Relaxed structures from a DFT study of Co substituting for Si at the coincidence interface of Si-terminated CoSi2(111) with Ti(0001)

They can include metastable forms and reference structures, such as a clean host or a free molecule. Learned potentials proposed many of the starting structures, and made any amorphous part.

A periodic cell (Co36Si69Ti48, net moment 0.4 μB), relaxed in r2SCAN with the first 33 atoms held:
153
Lattice="9.3964 3.255 0 -7.5171 6.51 0 0 0 24.5495" pbc="T T T"
Ti -2.582 3.976 19.993
Ti -0.262 5.551 19.993
Ti -2.786 6.772 19.993
Ti 3.938 2.813 20.149
Ti 2.344 4.962 20.149
Ti 5.002 5.268 20.149
Ti 0.181 2.94 20.342
Ti -5.064 4.898 20.342
Ti -0.746 8.461 20.342
Ti 1.876 1.006 20.948
Ti 7.598 4.386 20.948
Ti 1.81 7.652 20.948
Si 1.96 3.298 22.224
Si 5.571 3.313 22.224
Si 3.753 6.433 22.224
Si 0.003 0.008 22.316
Si -1.723 3.297 22.284
Si -3.803 6.368 22.284
Si -0.104 6.634 22.284
Co 3.776 2.086 22.809
Co -1.877 5.433 22.825
Co 1.795 5.466 22.809
Co 5.712 5.491 22.809
Co 0.103 2.148 22.915
Co -5.711 5.361 22.915
Co -0.022 8.79 22.915
Si -3.765 4.341 23.73
Si 0.013 4.343 23.73
Si 3.761 4.348 23.66
Si -1.878 7.614 23.73
Si 1.922 1.044 23.759
Si 7.541 4.407 23.759
Si 1.82 7.592 23.759
Si 3.769 2.165 0.636
Si -1.876 5.431 0.637
Si 1.867 5.429 0.637
Si 5.644 5.443 0.636
Si 0.025 2.182 0.682
Si -5.644 5.408 0.681
Si -0.014 8.705 0.682
Co 1.905 1.086 1.447
Co -3.752 4.344 1.437
Co 3.759 4.344 1.368
Co -0.002 4.352 1.441
Co 7.509 4.371 1.448
Co -1.879 7.597 1.439
Co 1.863 7.581 1.447
Si 0 0.005 2.175
Si -1.879 3.275 2.223
Si 1.888 3.263 2.199
Si 5.63 3.265 2.203
Si -3.745 6.507 2.213
Si -0.011 6.509 2.224
Si 3.759 6.504 2.194
Si 1.885 1.084 3.735
Si -3.752 4.338 3.736
Si 3.76 4.34 3.701
Si 0.003 4.353 3.741
Si 7.511 4.36 3.738
Si -1.883 7.603 3.738
Si 1.87 7.595 3.737
Co 1.882 3.249 4.497
Co -1.873 3.267 4.529
Co 5.641 3.266 4.506
Co 9.387 3.261 4.451
Co -3.755 6.508 4.511
Co -0.007 6.521 4.53
Co 3.754 6.506 4.487
Si -5.643 5.423 5.232
Si 1.876 5.418 5.248
Si 0.002 2.174 5.265
Si 3.766 2.172 5.258
Si -1.88 5.431 5.284
Si 5.633 5.436 5.267
Si -0.008 8.689 5.277
Si 9.378 3.262 6.685
Si 1.891 3.215 6.79
Si -1.863 3.266 6.812
Si 5.664 3.288 6.801
Si -3.755 6.502 6.793
Si -0.02 6.527 6.815
Si 3.728 6.508 6.778
Co 1.846 5.364 7.543
Co -5.696 5.452 7.532
Co -0.002 2.116 7.594
Co 3.83 2.164 7.561
Co -1.882 5.434 7.602
Co 5.611 5.484 7.58
Co 0.033 8.723 7.614
Si 1.968 1.135 8.297
Si 3.752 4.334 8.286
Si 7.436 4.399 8.333
Si 1.864 7.494 8.265
Si -0.026 4.321 8.388
Si -3.765 4.375 8.358
Si -1.852 7.593 8.422
Co 9.392 3.257 9.092
Si -5.553 5.399 9.714
Si 0.005 2.243 9.846
Si 1.836 5.397 9.83
Si 3.795 2.13 9.865
Si -1.899 5.445 9.88
Si 5.638 5.469 9.857
Si -0.083 8.646 9.898
Co 1.826 7.611 10.538
Co 1.858 1.109 10.591
Co 3.771 4.34 10.583
Co 7.574 4.318 10.665
Co -0.06 4.32 10.775
Co -3.808 4.421 10.769
Co -1.87 7.55 10.85
Si 1.911 3.269 11.304
Si 5.645 3.311 11.288
Si 3.684 6.487 11.302
Si -2.022 3.244 11.364
Si 0.149 6.461 11.446
Si -3.858 6.595 11.662
Ti -6.397 5.807 12.001
Ti -0.146 2.052 12.519
Ti -1.813 5.423 12.711
Ti 0.082 8.735 12.743
Ti 3.694 4.437 13.142
Ti 4.94 1.808 13.258
Ti -4.347 4.105 13.289
Ti 6.682 4.769 13.305
Ti 2.245 1.652 13.388
Ti 0.91 4.58 13.368
Ti 2.17 6.928 13.386
Ti -7.155 6.412 14.265
Ti -3.512 6.414 15.045
Ti -2.228 3.913 15.147
Ti -0.643 6.311 15.17
Ti 0.333 2.964 15.3
Ti 6.261 2.475 15.397
Ti 5.154 5.024 15.432
Ti 3.163 2.764 15.528
Ti 2.476 5.494 15.652
Ti 4.027 7.827 15.736
Ti 7.887 4.375 15.809
Ti 1.371 8.039 15.966
Ti 1.147 0.661 16.469
Ti 0.678 4.881 17.426
Ti 4.732 1.681 17.544
Ti -2.001 5.503 17.594
Ti -3.846 3.33 17.655
Ti 3.846 4.343 17.816
Ti -1.043 2.729 17.914
Ti -0.045 7.468 17.976
Ti -4.682 6.187 18.07
Ti 1.946 2.461 18.175
Ti 6.57 3.837 18.174
Ti 2.751 7.099 18.194
Ti 9.36 3.258 18.971

A periodic cell (Co36Si69Ti48, net moment 1.2 μB), relaxed in r2SCAN with the first 33 atoms held:
153
Lattice="9.3964 3.255 0 -7.5171 6.51 0 0 0 24.5495" pbc="T T T"
Ti -2.582 3.976 19.993
Ti -0.262 5.551 19.993
Ti -2.786 6.772 19.993
Ti 3.938 2.813 20.149
Ti 2.344 4.962 20.149
Ti 5.002 5.268 20.149
Ti 0.181 2.94 20.342
Ti -5.064 4.898 20.342
Ti -0.746 8.461 20.342
Ti 1.876 1.006 20.948
Ti 7.598 4.386 20.948
Ti 1.81 7.652 20.948
Si 1.96 3.298 22.224
Si 5.571 3.313 22.224
Si 3.753 6.433 22.224
Si 0.003 0.008 22.316
Si -1.723 3.297 22.284
Si -3.803 6.368 22.284
Si -0.104 6.634 22.284
Co 3.776 2.086 22.809
Co -1.877 5.433 22.825
Co 1.795 5.466 22.809
Co 5.712 5.491 22.809
Co 0.103 2.148 22.915
Co -5.711 5.361 22.915
Co -0.022 8.79 22.915
Si -3.765 4.341 23.73
Si 0.013 4.343 23.73
Si 3.761 4.348 23.66
Si -1.878 7.614 23.73
Si 1.922 1.044 23.759
Si 7.541 4.407 23.759
Si 1.82 7.592 23.759
Si 3.775 2.165 0.639
Si -1.87 5.43 0.64
Si 1.876 5.431 0.637
Si 5.653 5.444 0.64
Si 0.036 2.179 0.686
Si -5.636 5.411 0.685
Si -0.005 8.704 0.685
Co -3.744 4.347 1.442
Co 3.767 4.347 1.37
Co 0.011 4.351 1.442
Co 7.523 4.369 1.449
Co -1.873 7.593 1.438
Co 1.914 1.084 1.455
Co 1.874 7.586 1.452
Si 0.011 0.005 2.208
Si -1.866 3.274 2.213
Si 1.899 3.263 2.214
Si 5.642 3.264 2.193
Si -3.736 6.508 2.236
Si 0 6.51 2.219
Si 3.769 6.506 2.203
Si 1.905 1.087 3.75
Si 0.032 4.342 3.747
Si 3.779 4.345 3.698
Si 7.53 4.339 3.741
Si -3.737 4.355 3.746
Si -1.864 7.593 3.736
Si 1.899 7.596 3.747
Co 5.642 3.246 4.486
Co -1.858 3.254 4.506
Co 1.928 3.251 4.52
Co -7.499 6.515 4.505
Co -3.737 6.526 4.548
Co 0.018 6.519 4.516
Co 3.781 6.504 4.505
Si 0.03 2.174 5.257
Si 3.783 2.166 5.343
Si -5.619 5.423 5.256
Si -1.855 5.422 5.271
Si 1.897 5.427 5.266
Si 5.661 5.428 5.262
Si 0.029 8.681 5.276
Si 5.684 3.257 6.71
Si -1.85 3.246 6.793
Si 1.935 3.256 6.809
Si -7.477 6.513 6.798
Si -3.732 6.535 6.843
Si -0.004 6.532 6.809
Si 3.788 6.497 6.797
Co 0.061 2.196 7.549
Co -5.611 5.408 7.547
Co -1.863 5.393 7.569
Co 1.854 5.448 7.57
Co 5.681 5.381 7.592
Co 0.015 8.709 7.601
Co 3.848 2.193 7.695
Si 3.721 4.377 8.241
Si -3.738 4.334 8.34
Si 7.647 4.383 8.319
Si 1.916 1.089 8.352
Si 0.005 4.336 8.382
Si -1.836 7.503 8.402
Si 1.919 7.593 8.355
Co 5.756 3.247 9.084
Si 0.012 2.184 9.817
Si -1.837 5.427 9.835
Si 1.882 5.385 9.843
Si -5.606 5.469 9.782
Si 5.678 5.501 9.841
Si 0.2 8.617 9.88
Co 3.809 4.181 10.463
Co 1.845 1.126 10.656
Co 7.557 4.281 10.663
Co -3.753 4.423 10.709
Co -1.621 7.587 10.721
Co 2.036 7.556 10.733
Co -0.079 4.297 10.774
Si -3.64 6.811 11.116
Si 1.911 3.332 11.321
Si 3.833 6.276 11.299
Si -2.057 3.18 11.39
Si 5.657 3.262 11.399
Si -7.428 6.491 11.422
Si 0.203 6.391 11.451
Ti -5.245 5.412 12.425
Ti -0.103 2.296 12.579
Ti -1.954 5.442 12.641
Ti 0.078 8.561 12.743
Ti 2.339 1.577 13.227
Ti 3.727 4.239 13.206
Ti -2.601 8.181 13.228
Ti 6.869 4.497 13.347
Ti 2.291 6.908 13.291
Ti 0.899 4.675 13.445
Ti 5.325 6.6 13.447
Ti -7.163 6.578 14.161
Ti -3.449 6.314 15.11
Ti -0.647 6.267 15.124
Ti -1.97 3.862 15.2
Ti 6.361 2.3 15.391
Ti 0.519 2.896 15.418
Ti 3.227 2.61 15.533
Ti 5.236 4.672 15.529
Ti 4.026 7.78 15.467
Ti 2.647 5.412 15.576
Ti 1.441 7.9 15.796
Ti 7.954 4.327 15.911
Ti 1.201 0.478 16.469
Ti -3.759 3.35 17.445
Ti 0.755 4.925 17.4
Ti 4.808 1.722 17.582
Ti -1.902 5.552 17.61
Ti -1 2.751 17.928
Ti 3.811 4.35 17.88
Ti -4.608 6.161 18.025
Ti 0.092 7.545 18.013
Ti 1.913 2.405 18.14
Ti 2.869 7.105 18.132
Ti 6.585 3.864 18.224
Ti 0.008 0.011 19.002

A periodic cell (Co36Si69Ti48, net moment 2.4 μB), relaxed in r2SCAN with the first 33 atoms held:
153
Lattice="9.3964 3.255 0 -7.5171 6.51 0 0 0 24.5495" pbc="T T T"
Ti -2.582 3.976 19.993
Ti -0.262 5.551 19.993
Ti -2.786 6.772 19.993
Ti 3.938 2.813 20.149
Ti 2.344 4.962 20.149
Ti 5.002 5.268 20.149
Ti 0.181 2.94 20.342
Ti -5.064 4.898 20.342
Ti -0.746 8.461 20.342
Ti 1.876 1.006 20.948
Ti 7.598 4.386 20.948
Ti 1.81 7.652 20.948
Si 1.96 3.298 22.224
Si 5.571 3.313 22.224
Si 3.753 6.433 22.224
Si 0.003 0.008 22.316
Si -1.723 3.297 22.284
Si -3.803 6.368 22.284
Si -0.104 6.634 22.284
Co 3.776 2.086 22.809
Co -1.877 5.433 22.825
Co 1.795 5.466 22.809
Co 5.712 5.491 22.809
Co 0.103 2.148 22.915
Co -5.711 5.361 22.915
Co -0.022 8.79 22.915
Si -3.765 4.341 23.73
Si 0.013 4.343 23.73
Si 3.761 4.348 23.66
Si -1.878 7.614 23.73
Si 1.922 1.044 23.759
Si 7.541 4.407 23.759
Si 1.82 7.592 23.759
Si 3.768 2.165 0.638
Si -1.876 5.432 0.638
Si 1.869 5.434 0.639
Si 5.65 5.442 0.639
Si 0.026 2.18 0.686
Si -5.643 5.409 0.685
Si -0.01 8.707 0.685
Co -3.747 4.343 1.441
Co 3.761 4.347 1.369
Co -0.002 4.353 1.437
Co -1.88 7.598 1.437
Co 1.904 1.082 1.45
Co 7.517 4.368 1.456
Co 1.865 7.589 1.453
Si 0.003 0.006 2.222
Si -1.875 3.273 2.232
Si 1.888 3.264 2.191
Si 5.633 3.265 2.199
Si -3.744 6.506 2.217
Si -0.009 6.511 2.216
Si 3.761 6.507 2.195
Si 1.885 1.081 3.741
Si -3.743 4.335 3.745
Si 3.753 4.337 3.699
Si 0.003 4.351 3.732
Si -1.877 7.601 3.739
Si 1.878 7.613 3.747
Si 7.524 4.349 3.75
Co 0.006 0.02 4.531
Co 1.869 3.246 4.483
Co -1.848 3.252 4.54
Co 5.635 3.266 4.5
Co -3.755 6.511 4.514
Co 0.002 6.518 4.513
Co 3.754 6.503 4.486
Si 0.005 2.165 5.348
Si 3.767 2.169 5.26
Si -5.633 5.42 5.261
Si -1.875 5.431 5.271
Si 1.878 5.428 5.257
Si 5.642 5.434 5.252
Si 0.002 8.688 5.255
Si 1.889 3.248 6.71
Si 0.003 0.016 6.821
Si -1.831 3.272 6.826
Si 5.657 3.271 6.793
Si -3.768 6.524 6.804
Si 0.007 6.5 6.801
Si 3.753 6.5 6.775
Co 3.743 2.192 7.584
Co -5.637 5.384 7.558
Co 1.867 5.377 7.58
Co -1.9 5.455 7.574
Co 5.677 5.478 7.552
Co 0.001 8.668 7.55
Co 0.045 2.183 7.712
Si 3.85 4.395 8.221
Si 1.884 1.002 8.336
Si 7.517 4.337 8.325
Si 1.884 7.577 8.335
Si -3.755 4.376 8.384
Si -0.08 4.362 8.366
Si -1.859 7.596 8.357
Co 1.932 3.284 9.076
Si 3.878 2.128 9.839
Si -5.64 5.463 9.822
Si 1.901 5.488 9.841
Si 5.688 5.506 9.827
Si 0.066 8.708 9.79
Si -1.861 5.408 9.853
Co 3.78 4.335 10.485
Co 1.849 1.166 10.629
Co 7.574 4.379 10.649
Co -0.026 4.181 10.69
Co -1.748 7.559 10.734
Co 1.92 7.605 10.699
Co -3.765 4.47 10.772
Si 5.625 3.325 11.222
Si 0.155 6.292 11.323
Si 3.81 6.435 11.31
Si 0.015 0.03 11.372
Si 1.956 3.28 11.44
Si -3.733 6.749 11.365
Si -2.034 3.227 11.453
Ti -5.487 5.459 12.531
Ti -0.083 8.484 12.455
Ti -0.104 2.205 12.737
Ti -1.891 5.514 12.709
Ti 3.741 4.416 13.176
Ti 6.772 4.408 13.298
Ti 2.102 6.933 13.3
Ti 2.355 1.547 13.365
Ti 4.96 1.88 13.382
Ti -3.925 3.419 13.446
Ti 0.896 4.634 13.408
Ti 1.816 9.451 14.182
Ti -1.761 3.951 15.149
Ti -3.15 6.357 15.22
Ti -0.325 6.376 15.169
Ti 6.615 2.415 15.428
Ti -5.222 4.677 15.381
Ti 3.307 2.931 15.506
Ti 0.663 3.031 15.48
Ti 2.627 5.696 15.544
Ti 5.266 4.778 15.582
Ti -1.4 1.293 15.836
Ti 1.685 0.717 15.949
Ti 1.711 8.482 16.465
Ti -3.655 3.427 17.404
Ti 0.931 4.882 17.475
Ti -2.737 8.156 17.457
Ti -1.782 5.415 17.628
Ti 3.698 4.319 17.874
Ti -1.044 2.705 18.006
Ti -4.644 6.058 17.979
Ti 0.096 7.459 18.019
Ti 6.581 3.771 18.147
Ti 1.917 2.202 18.218
Ti 2.981 6.94 18.158
Ti -0.003 0.024 18.992

A periodic cell (Co36Si69Ti48, net moment 6.6 μB), relaxed in r2SCAN with the first 33 atoms held:
153
Lattice="9.3964 3.255 0 -7.5171 6.51 0 0 0 24.5495" pbc="T T T"
Ti -2.582 3.976 19.993
Ti -0.262 5.551 19.993
Ti -2.786 6.772 19.993
Ti 3.938 2.813 20.149
Ti 2.344 4.962 20.149
Ti 5.002 5.268 20.149
Ti 0.181 2.94 20.342
Ti -5.064 4.898 20.342
Ti -0.746 8.461 20.342
Ti 1.876 1.006 20.948
Ti 7.598 4.386 20.948
Ti 1.81 7.652 20.948
Si 1.96 3.298 22.224
Si 5.571 3.313 22.224
Si 3.753 6.433 22.224
Si 0.003 0.008 22.316
Si -1.723 3.297 22.284
Si -3.803 6.368 22.284
Si -0.104 6.634 22.284
Co 3.776 2.086 22.809
Co -1.877 5.433 22.825
Co 1.795 5.466 22.809
Co 5.712 5.491 22.809
Co 0.103 2.148 22.915
Co -5.711 5.361 22.915
Co -0.022 8.79 22.915
Si -3.765 4.341 23.73
Si 0.013 4.343 23.73
Si 3.761 4.348 23.66
Si -1.878 7.614 23.73
Si 1.922 1.044 23.759
Si 7.541 4.407 23.759
Si 1.82 7.592 23.759
Si 3.771 2.165 0.639
Si -1.873 5.43 0.64
Si 1.873 5.431 0.639
Si 5.651 5.443 0.638
Si 0.03 2.179 0.686
Si -5.639 5.409 0.687
Si -0.009 8.708 0.686
Co -3.746 4.343 1.443
Co 0.005 4.349 1.44
Co 3.765 4.345 1.371
Co -1.879 7.597 1.44
Co 1.909 1.083 1.455
Co 7.519 4.372 1.454
Co 1.868 7.588 1.451
Si 0.006 0.006 2.208
Si -1.871 3.275 2.236
Si 1.894 3.264 2.204
Si 5.638 3.265 2.203
Si -3.741 6.505 2.232
Si -0.006 6.509 2.214
Si 3.763 6.506 2.201
Si -3.749 4.339 3.745
Si 0.012 4.342 3.737
Si 3.773 4.342 3.705
Si 7.528 4.367 3.748
Si -1.874 7.604 3.736
Si 1.873 7.591 3.743
Si 1.903 1.081 3.753
Co 0.002 0.001 4.499
Co -1.863 3.283 4.55
Co 1.896 3.261 4.503
Co 5.654 3.263 4.504
Co -3.725 6.499 4.539
Co -0.013 6.503 4.508
Co 3.759 6.507 4.502
Si -5.63 5.427 5.249
Si 0.017 2.17 5.264
Si 3.775 2.174 5.258
Si 1.889 5.421 5.273
Si 5.648 5.431 5.254
Si 0.009 8.686 5.274
Si -1.872 5.425 5.366
Si 0.008 6.501 6.731
Si 5.668 3.241 6.801
Si -1.872 3.285 6.838
Si 1.872 3.272 6.799
Si -3.706 6.516 6.827
Si 3.774 6.511 6.795
Si 1.885 9.758 6.788
Co -5.598 5.452 7.534
Co -0.003 2.147 7.558
Co 3.754 2.189 7.555
Co 1.854 5.448 7.608
Co 5.654 5.414 7.554
Co 0.025 8.624 7.603
Co -1.829 5.449 7.747
Si 1.878 1.108 8.333
Si -3.756 4.34 8.321
Si 7.53 4.315 8.34
Si 3.762 4.354 8.274
Si 1.996 7.647 8.319
Si 0.001 4.258 8.374
Si -1.926 7.635 8.368
Co 0.091 6.533 9.1
Si -0.019 2.183 9.83
Si 3.784 2.179 9.811
Si -5.611 5.506 9.786
Si 5.684 5.455 9.807
Si 1.948 5.397 9.889
Si 0.076 8.748 9.872
Co 3.817 4.324 10.596
Co -3.712 4.491 10.639
Co 1.865 1.165 10.688
Co 7.533 4.322 10.707
Co -0.119 4.357 10.706
Co -1.703 7.515 10.692
Co 1.949 7.609 10.664
Si 5.643 3.181 11.234
Si 1.865 3.359 11.301
Si 3.874 6.464 11.25
Si -3.663 6.747 11.294
Si -2.092 3.223 11.376
Si -7.469 6.523 11.4
Si 0.154 6.418 11.526
Ti -5.356 5.443 12.465
Ti -0.163 2.335 12.596
Ti -1.942 5.424 12.712
Ti 0.064 8.618 12.769
Ti 3.717 4.314 13.171
Ti 6.712 4.483 13.208
Ti 2.326 1.626 13.271
Ti 4.94 1.726 13.332
Ti 2.237 6.935 13.261
Ti 0.889 4.708 13.458
Ti 5.365 6.676 13.492
Ti 0.339 0.121 14.16
Ti -1.974 3.934 15.234
Ti -3.475 6.345 15.153
Ti -0.647 6.317 15.161
Ti 0.511 2.96 15.414
Ti 6.432 2.362 15.455
Ti 3.193 2.672 15.546
Ti 5.209 4.672 15.515
Ti 4.007 7.827 15.479
Ti 2.644 5.462 15.586
Ti 7.891 4.491 15.768
Ti 1.446 7.94 15.809
Ti 1.131 0.539 16.474
Ti -3.782 3.351 17.433
Ti 0.75 4.938 17.413
Ti 4.751 1.685 17.54
Ti -1.932 5.538 17.642
Ti -1.032 2.775 17.924
Ti 3.819 4.342 17.878
Ti -4.641 6.171 18.03
Ti 0.062 7.526 18.017
Ti 2.852 7.104 18.139
Ti 1.91 2.407 18.156
Ti 6.603 3.845 18.168
Ti -0.01 0.011 18.997

A periodic cell (Co36Si69Ti48, net moment 5.2 μB), relaxed in r2SCAN with the first 33 atoms held:
153
Lattice="9.3964 3.255 0 -7.5171 6.51 0 0 0 24.5495" pbc="T T T"
Ti -2.582 3.976 19.993
Ti -0.262 5.551 19.993
Ti -2.786 6.772 19.993
Ti 3.938 2.813 20.149
Ti 2.344 4.962 20.149
Ti 5.002 5.268 20.149
Ti 0.181 2.94 20.342
Ti -5.064 4.898 20.342
Ti -0.746 8.461 20.342
Ti 1.876 1.006 20.948
Ti 7.598 4.386 20.948
Ti 1.81 7.652 20.948
Si 1.96 3.298 22.224
Si 5.571 3.313 22.224
Si 3.753 6.433 22.224
Si 0.003 0.008 22.316
Si -1.723 3.297 22.284
Si -3.803 6.368 22.284
Si -0.104 6.634 22.284
Co 3.776 2.086 22.809
Co -1.877 5.433 22.825
Co 1.795 5.466 22.809
Co 5.712 5.491 22.809
Co 0.103 2.148 22.915
Co -5.711 5.361 22.915
Co -0.022 8.79 22.915
Si -3.765 4.341 23.73
Si 0.013 4.343 23.73
Si 3.761 4.348 23.66
Si -1.878 7.614 23.73
Si 1.922 1.044 23.759
Si 7.541 4.407 23.759
Si 1.82 7.592 23.759
Si 3.778 2.2 0.634
Si -1.865 5.466 0.636
Si 1.883 5.465 0.635
Si 5.659 5.476 0.637
Si 0.037 2.214 0.682
Si -5.63 5.444 0.681
Si 0.002 8.741 0.683
Co 1.915 1.126 1.444
Co -3.736 4.385 1.432
Co 0.016 4.393 1.432
Co 3.775 4.384 1.366
Co 7.528 4.409 1.448
Co -1.868 7.639 1.434
Co 1.881 7.627 1.446
Si 0.017 0.052 2.196
Si -1.859 3.321 2.201
Si 1.905 3.311 2.19
Si 5.649 3.312 2.195
Si -3.731 6.556 2.203
Si 0.006 6.559 2.202
Si 3.778 6.553 2.19
Si 1.912 1.178 3.734
Si -3.725 4.435 3.729
Si 0.036 4.44 3.731
Si 3.793 4.431 3.698
Si 7.552 4.439 3.74
Si -1.849 7.698 3.734
Si 1.915 7.686 3.737
Co 0.034 0.092 4.486
Co -1.844 3.358 4.49
Co 1.918 3.353 4.484
Co 5.67 3.363 4.495
Co -3.728 6.611 4.493
Co 0.035 6.621 4.493
Co 3.799 6.602 4.486
Si 0.037 2.27 5.24
Si -5.602 5.525 5.245
Si -1.843 5.536 5.238
Si 1.916 5.527 5.237
Si 3.796 2.277 5.257
Si 5.678 5.533 5.266
Si 0.033 8.793 5.266
Si 0.047 0.13 6.774
Si -1.833 3.414 6.771
Si 1.922 3.392 6.78
Si 5.688 3.41 6.791
Si -3.708 6.664 6.783
Si 0.052 6.671 6.783
Si 3.821 6.65 6.782
Co 0.025 2.297 7.528
Co -5.581 5.571 7.542
Co -1.823 5.596 7.526
Co 1.931 5.576 7.532
Co 3.816 2.321 7.568
Co 5.712 5.59 7.582
Co 0.044 8.842 7.575
Si 1.922 1.248 8.305
Si -3.689 4.513 8.332
Si 0.04 4.478 8.283
Si 3.824 4.502 8.293
Si 1.929 7.761 8.323
Si 7.557 4.49 8.395
Si -1.816 7.755 8.378
Si 0.007 2.323 9.759
Si 3.858 2.371 9.834
Si -1.817 5.606 9.764
Si 1.931 5.594 9.765
Si 5.768 5.646 9.843
Si -5.591 5.655 9.791
Si 0.058 8.889 9.829
Co 1.914 1.285 10.625
Co 0.029 4.492 10.584
Co 3.842 4.572 10.603
Co -3.699 4.638 10.666
Co -1.749 7.773 10.75
Co 1.958 7.857 10.655
Co 7.516 4.499 10.839
Si 3.747 6.709 11.147
Si 1.95 3.473 11.221
Si 0.243 6.552 11.273
Si -3.705 6.882 11.335
Si 0.125 0.233 11.467
Si 5.603 3.48 11.482
Ti -0.614 2.744 12.247
Ti -1.803 5.577 12.409
Ti 5.795 6.364 12.528
Ti 0.012 8.615 12.54
Ti -5.323 5.506 12.742
Ti 2.021 1.787 13.158
Ti 3.696 4.389 13.217
Ti 0.913 4.603 13.288
Ti 2.173 6.891 13.277
Ti 4.798 1.764 13.435
Ti 6.814 4.407 13.7
Co -1.849 4.07 14.044
Ti -0.175 0.249 14.084
Ti -3.217 5.985 14.971
Ti 4.566 7.054 15.077
Ti -0.48 5.928 15.219
Ti 0.296 2.812 15.277
Ti -0.856 8.647 15.319
Ti 3.07 2.635 15.524
Ti -5.698 6.8 15.538
Ti 2.408 5.298 15.621
Ti 5.02 4.373 15.677
Ti 1.807 7.858 15.754
Ti -2.253 2.853 15.959
Ti 8.503 3.717 16.591
Ti -2.793 7.92 17.287
Ti -2.068 5.268 17.515
Ti 0.619 4.514 17.639
Ti 5.124 6.473 17.733
Ti -0.088 7.356 17.746
Ti 3.582 4.136 17.886
Ti -4.745 5.982 17.91
Ti 1.755 1.986 18.106
Ti 6.257 3.71 18.173
Ti -1.183 2.344 18.348
Ti 2.527 7.016 18.279
Ti 1.859 9.677 19.094

A periodic cell (Co35Si70Ti48), relaxed in r2SCAN with the first 33 atoms held:
153
Lattice="9.3964 3.255 0 -7.5171 6.51 0 0 0 24.5495" pbc="T T T"
Ti -2.582 3.976 19.993
Ti -0.262 5.551 19.993
Ti -2.786 6.772 19.993
Ti 3.938 2.813 20.149
Ti 2.344 4.962 20.149
Ti 5.002 5.268 20.149
Ti 0.181 2.94 20.342
Ti -5.064 4.898 20.342
Ti -0.746 8.461 20.342
Ti 1.876 1.006 20.948
Ti 7.598 4.386 20.948
Ti 1.81 7.652 20.948
Si 1.96 3.298 22.224
Si 5.571 3.313 22.224
Si 3.753 6.433 22.224
Si 0.003 0.008 22.316
Si -1.723 3.297 22.284
Si -3.803 6.368 22.284
Si -0.104 6.634 22.284
Co 3.776 2.086 22.809
Co -1.877 5.433 22.825
Co 1.795 5.466 22.809
Co 5.712 5.491 22.809
Co 0.103 2.148 22.915
Co -5.711 5.361 22.915
Co -0.022 8.79 22.915
Si -3.765 4.341 23.73
Si 0.013 4.343 23.73
Si 3.761 4.348 23.66
Si -1.878 7.614 23.73
Si 1.922 1.044 23.759
Si 7.541 4.407 23.759
Si 1.82 7.592 23.759
Si 3.772 2.194 0.633
Si -1.869 5.46 0.635
Si 1.877 5.46 0.633
Si 5.653 5.47 0.636
Si 0.032 2.208 0.681
Si -5.636 5.438 0.68
Si -0.004 8.734 0.681
Co 1.909 1.118 1.442
Co -3.742 4.379 1.431
Co 0.01 4.386 1.43
Co 3.769 4.378 1.364
Co 7.521 4.402 1.446
Co -1.875 7.632 1.433
Co 1.874 7.62 1.444
Si 0.009 0.043 2.192
Si -1.866 3.314 2.197
Si 1.897 3.303 2.185
Si 5.641 3.304 2.192
Si -3.739 6.548 2.202
Si 3.771 6.545 2.186
Si -0.002 6.551 2.199
Si 1.897 1.161 3.731
Si -3.741 4.422 3.726
Si 0.022 4.425 3.727
Si 3.779 4.417 3.695
Si 7.536 4.424 3.737
Si -1.865 7.683 3.732
Si 1.899 7.669 3.733
Co 0.017 0.073 4.479
Co -1.861 3.345 4.484
Co 1.905 3.336 4.477
Co 5.654 3.347 4.491
Co -3.744 6.596 4.492
Co 0.019 6.604 4.49
Co 3.783 6.586 4.481
Si 0.021 2.252 5.222
Si -5.62 5.508 5.239
Si -1.861 5.52 5.236
Si 1.9 5.509 5.231
Si 3.78 2.261 5.256
Si 5.661 5.517 5.261
Si 0.015 8.774 5.261
Si 0.022 0.102 6.765
Si -1.858 3.396 6.764
Si 1.902 3.369 6.771
Si 5.664 3.387 6.786
Si -3.735 6.642 6.78
Si 0.028 6.643 6.778
Si 3.797 6.625 6.776
Co 0 2.271 7.502
Co -5.61 5.543 7.536
Co 1.91 5.549 7.524
Co -1.853 5.575 7.527
Co 3.794 2.299 7.567
Co 5.689 5.569 7.575
Co 0.019 8.811 7.568
Si 1.898 1.22 8.291
Si -3.719 4.492 8.331
Si 0.014 4.455 8.265
Si 3.802 4.479 8.297
Si 1.904 7.73 8.32
Si 7.529 4.457 8.379
Si -1.844 7.729 8.382
Si -0.015 2.289 9.709
Si 3.829 2.343 9.835
Si -5.634 5.622 9.788
Si -1.856 5.575 9.767
Si 1.902 5.561 9.759
Si 5.736 5.622 9.824
Si 0.025 8.841 9.818
Co 1.87 1.253 10.607
Co -0.001 4.454 10.556
Co 3.817 4.549 10.617
Co -3.748 4.63 10.67
Co 1.922 7.806 10.655
Co 7.473 4.449 10.812
Co -1.781 7.744 10.767
Si 1.924 3.438 11.206
Si 3.695 6.68 11.181
Si 0.203 6.515 11.274
Si 0.106 0.174 11.45
Si -3.756 6.887 11.385
Si 5.564 3.447 11.521
Ti -0.599 2.638 12.143
Ti -1.852 5.583 12.394
Ti 5.79 6.282 12.425
Ti 0.002 8.616 12.535
Ti -5.364 5.467 12.785
Ti 2.053 1.757 13.162
Ti 3.631 4.329 13.196
Ti 0.808 4.471 13.262
Ti 2.034 6.798 13.309
Ti 4.811 1.732 13.502
Ti 6.793 4.399 13.776
Ti -0.168 0.317 14.075
Si -1.763 3.853 14.118
Ti -3.237 5.893 15.018
Ti 4.53 6.88 14.998
Ti -0.465 5.88 15.137
Ti -0.755 8.555 15.284
Ti 0.273 2.82 15.442
Ti -5.676 6.763 15.519
Ti 3.045 2.588 15.605
Ti 4.982 4.194 15.578
Ti 2.285 5.224 15.559
Ti 1.932 7.873 15.749
Ti -2.362 2.626 16.19
Ti 8.498 3.576 16.658
Ti -2.72 7.891 17.278
Ti -1.968 5.221 17.548
Ti -0.034 7.295 17.745
Ti 3.658 4.239 17.848
Ti 0.73 4.484 17.755
Ti 5.098 6.614 17.761
Ti -4.649 6.002 17.895
Ti 1.811 1.957 18.162
Ti 6.282 3.724 18.196
Ti 2.541 7.037 18.316
Ti -1.099 2.302 18.394
Ti 1.889 9.652 19.136
